Relaxed structures from a DFT study of the reaction GeH4(g) → GeH3* + H* (dissociative adsorption; GeH3 goes to the Ge atom and H to the Si atom) at the two atoms of one dimer (bare Si and bare Ge) on clean Si(001)-2×1

They can include metastable forms and reference structures, such as a clean host or a free molecule. Learned potentials proposed many of the starting structures, and made any amorphous part.

A slab (Ge2H36Si111), relaxed in r2SCAN+rVV10 with the first 64 atoms held:
149
Lattice="15.3748 0 0 0 15.3748 0 0 0 25" pbc="T T F"
H 1.922 0.789 6
H 5.766 0.789 6
H 9.609 0.789 6
H 13.453 0.789 6
H 1.922 3.055 6
H 5.766 3.055 6
H 9.609 3.055 6
H 13.453 3.055 6
H 1.922 4.633 6
H 5.766 4.633 6
H 9.609 4.633 6
H 13.453 4.633 6
H 1.922 6.899 6
H 5.766 6.899 6
H 9.609 6.899 6
H 13.453 6.899 6
H 1.922 8.476 6
H 5.766 8.476 6
H 9.609 8.476 6
H 13.453 8.476 6
H 1.922 10.742 6
H 5.766 10.742 6
H 9.609 10.742 6
H 13.453 10.742 6
H 1.922 12.32 6
H 5.766 12.32 6
H 9.609 12.32 6
H 13.453 12.32 6
H 1.922 14.586 6
H 5.766 14.586 6
H 9.609 14.586 6
H 13.453 14.586 6
Si 1.922 1.922 6.968
Si 5.766 1.922 6.968
Si 9.609 1.922 6.968
Si 13.453 1.922 6.968
Si 1.922 5.766 6.968
Si 5.766 5.766 6.968
Si 9.609 5.766 6.968
Si 13.453 5.766 6.968
Si 1.922 9.609 6.968
Si 5.766 9.609 6.968
Si 9.609 9.609 6.968
Si 13.453 9.609 6.968
Si 1.922 13.453 6.968
Si 5.766 13.453 6.968
Si 9.609 13.453 6.968
Si 13.453 13.453 6.968
Si 0 1.922 8.327
Si 3.844 1.922 8.327
Si 7.687 1.922 8.327
Si 11.531 1.922 8.327
Si 0 5.766 8.327
Si 3.844 5.766 8.327
Si 7.687 5.766 8.327
Si 11.531 5.766 8.327
Si 0 9.609 8.327
Si 3.844 9.609 8.327
Si 7.687 9.609 8.327
Si 11.531 9.609 8.327
Si 0 13.453 8.327
Si 3.844 13.453 8.327
Si 7.687 13.453 8.327
Si 11.531 13.453 8.327
Si 3.909 0 9.683
Si 7.672 0 9.686
Si 11.593 0 9.683
Si 15.358 0 9.686
Si 3.862 3.844 9.686
Si 7.628 3.845 9.687
Si 11.544 3.842 9.684
Si 15.311 3.843 9.68
Si 3.907 7.687 9.68
Si 7.67 7.687 9.684
Si 11.595 7.687 9.679
Si 15.355 7.687 9.684
Si 3.862 11.531 9.686
Si 7.628 11.53 9.687
Si 11.545 11.533 9.684
Si 15.311 11.532 9.68
Si 1.954 0 10.941
Si 9.64 -0.001 10.944
Si 1.891 3.844 10.94
Si 1.952 7.688 10.935
Si 9.64 7.687 10.934
Si 1.891 11.531 10.94
Si 9.583 3.849 10.952
Si 9.583 11.525 10.951
Si 5.794 0 11.145
Si 13.481 0 11.141
Si 5.738 3.844 11.146
Si 13.423 3.84 11.132
Si 5.79 7.688 11.139
Si 13.478 7.688 11.139
Si 5.738 11.531 11.145
Si 13.423 11.535 11.132
Si 1.92 1.923 12.269
Si 9.609 1.921 12.273
Si 1.917 5.769 12.266
Si 9.613 5.775 12.268
Si 1.917 9.607 12.266
Si 9.613 9.599 12.268
Si 1.92 13.452 12.268
Si 9.609 13.452 12.273
Si 13.448 1.923 12.547
Si 13.439 5.758 12.537
Si 13.439 9.618 12.536
Si 13.448 13.452 12.547
Si 5.766 1.921 12.555
Si 5.766 5.769 12.551
Si 5.766 9.606 12.551
Si 5.766 13.454 12.556
Si 3.735 1.814 13.807
Si 11.425 1.814 13.808
Si 0.1 2.031 13.8
Si 7.793 2.026 13.812
Si 0.089 5.648 13.788
Si 7.81 5.682 13.777
Si 3.732 5.874 13.801
Si 11.426 5.874 13.804
Si 3.732 9.503 13.801
Si 11.426 9.503 13.803
Si 0.089 9.726 13.788
Si 7.811 9.693 13.777
Si 0.101 13.343 13.8
Si 7.794 13.345 13.812
Si 3.735 13.563 13.807
Si 11.425 13.562 13.808
Si 0.976 0 14.537
Si 8.688 -0.001 14.545
Si 2.844 3.843 14.533
Si 10.541 3.849 14.516
Si 0.943 7.687 14.517
Si 2.844 11.533 14.532
Si 10.54 11.527 14.516
Si 8.584 7.687 14.726
Si 8.32 3.864 15.236
Si 3.162 7.688 15.247
Si 8.319 11.509 15.24
Si 3.199 0.001 15.263
Si 10.913 0.001 15.266
Si 0.62 3.846 15.261
Si 0.62 11.528 15.261
Ge 10.978 7.689 15.424
H 5.885 6.406 16.369
H 8.013 7.688 16.385
H 5.884 8.969 16.371
Ge 6.473 7.687 16.916
H 6.665 7.686 18.423

A slab (Ge2H36Si111), relaxed in r2SCAN+rVV10 with the first 64 atoms held:
149
Lattice="15.3748 0 0 0 15.3748 0 0 0 25" pbc="T T F"
H 1.922 0.789 6
H 5.766 0.789 6
H 9.609 0.789 6
H 13.453 0.789 6
H 1.922 3.055 6
H 5.766 3.055 6
H 9.609 3.055 6
H 13.453 3.055 6
H 1.922 4.633 6
H 5.766 4.633 6
H 9.609 4.633 6
H 13.453 4.633 6
H 1.922 6.899 6
H 5.766 6.899 6
H 9.609 6.899 6
H 13.453 6.899 6
H 1.922 8.476 6
H 5.766 8.476 6
H 9.609 8.476 6
H 13.453 8.476 6
H 1.922 10.742 6
H 5.766 10.742 6
H 9.609 10.742 6
H 13.453 10.742 6
H 1.922 12.32 6
H 5.766 12.32 6
H 9.609 12.32 6
H 13.453 12.32 6
H 1.922 14.586 6
H 5.766 14.586 6
H 9.609 14.586 6
H 13.453 14.586 6
Si 1.922 1.922 6.968
Si 5.766 1.922 6.968
Si 9.609 1.922 6.968
Si 13.453 1.922 6.968
Si 1.922 5.766 6.968
Si 5.766 5.766 6.968
Si 9.609 5.766 6.968
Si 13.453 5.766 6.968
Si 1.922 9.609 6.968
Si 5.766 9.609 6.968
Si 9.609 9.609 6.968
Si 13.453 9.609 6.968
Si 1.922 13.453 6.968
Si 5.766 13.453 6.968
Si 9.609 13.453 6.968
Si 13.453 13.453 6.968
Si 0 1.922 8.327
Si 3.844 1.922 8.327
Si 7.687 1.922 8.327
Si 11.531 1.922 8.327
Si 0 5.766 8.327
Si 3.844 5.766 8.327
Si 7.687 5.766 8.327
Si 11.531 5.766 8.327
Si 0 9.609 8.327
Si 3.844 9.609 8.327
Si 7.687 9.609 8.327
Si 11.531 9.609 8.327
Si 0 13.453 8.327
Si 3.844 13.453 8.327
Si 7.687 13.453 8.327
Si 11.531 13.453 8.327
Si 3.907 0 9.681
Si 7.673 0 9.685
Si 11.595 0 9.682
Si 15.356 0 9.689
Si 3.868 3.844 9.686
Si 7.632 3.844 9.688
Si 11.545 3.842 9.686
Si 15.316 3.841 9.679
Si 3.907 7.687 9.68
Si 7.659 7.687 9.679
Si 11.58 7.687 9.679
Si 15.359 7.687 9.685
Si 3.869 11.531 9.686
Si 7.632 11.531 9.688
Si 11.545 11.533 9.686
Si 15.315 11.534 9.679
Si 1.953 0 10.942
Si 9.642 0 10.94
Si 1.895 3.842 10.936
Si 1.954 7.687 10.941
Si 9.623 7.687 10.935
Si 1.895 11.533 10.936
Si 9.586 3.839 10.958
Si 9.586 11.535 10.958
Si 5.793 0 11.138
Si 13.477 0 11.148
Si 13.427 3.831 11.133
Si 5.744 3.852 11.149
Si 5.785 7.688 11.143
Si 13.47 7.688 11.129
Si 5.744 11.523 11.149
Si 13.427 11.544 11.133
Si 1.921 1.924 12.267
Si 9.609 1.912 12.28
Si 1.925 5.761 12.263
Si 9.546 5.773 12.265
Si 1.925 9.613 12.263
Si 9.546 9.602 12.265
Si 1.921 13.452 12.267
Si 9.609 13.463 12.28
Si 5.763 1.921 12.545
Si 13.473 5.761 12.525
Si 13.472 9.615 12.525
Si 5.763 13.454 12.545
Si 13.446 1.92 12.563
Si 5.784 5.772 12.561
Si 5.783 9.603 12.561
Si 13.446 13.455 12.563
Si 11.428 5.74 13.739
Si 11.428 9.636 13.74
Si 3.738 1.819 13.801
Si 11.419 1.789 13.827
Si 0.107 2.028 13.806
Si 7.783 2.019 13.806
Si 0.112 5.651 13.796
Si 7.802 5.795 13.833
Si 3.744 5.873 13.797
Si 3.743 9.504 13.796
Si 7.802 9.58 13.834
Si 0.111 9.722 13.796
Si 0.107 13.346 13.805
Si 7.783 13.355 13.806
Si 3.738 13.558 13.801
Si 11.419 13.586 13.828
Si 1.001 0 14.535
Si 2.855 3.849 14.538
Si 10.465 3.782 14.533
Si 0.988 7.687 14.52
Si 2.855 11.528 14.537
Si 10.463 11.594 14.533
Si 8.666 -0.001 14.554
Ge 10.411 7.688 14.709
Si 8.261 3.881 15.197
Si 3.205 7.689 15.247
Si 8.26 11.494 15.2
Si 3.223 0.001 15.258
Si 10.891 0.001 15.3
Si 0.626 3.844 15.267
Si 8.08 7.687 15.279
Si 0.627 11.53 15.265
H 13.734 7.676 16.019
H 11.317 7.686 16.569
Ge 12.755 7.684 17.185
H 12.867 6.423 18.021
H 12.876 8.953 18.009
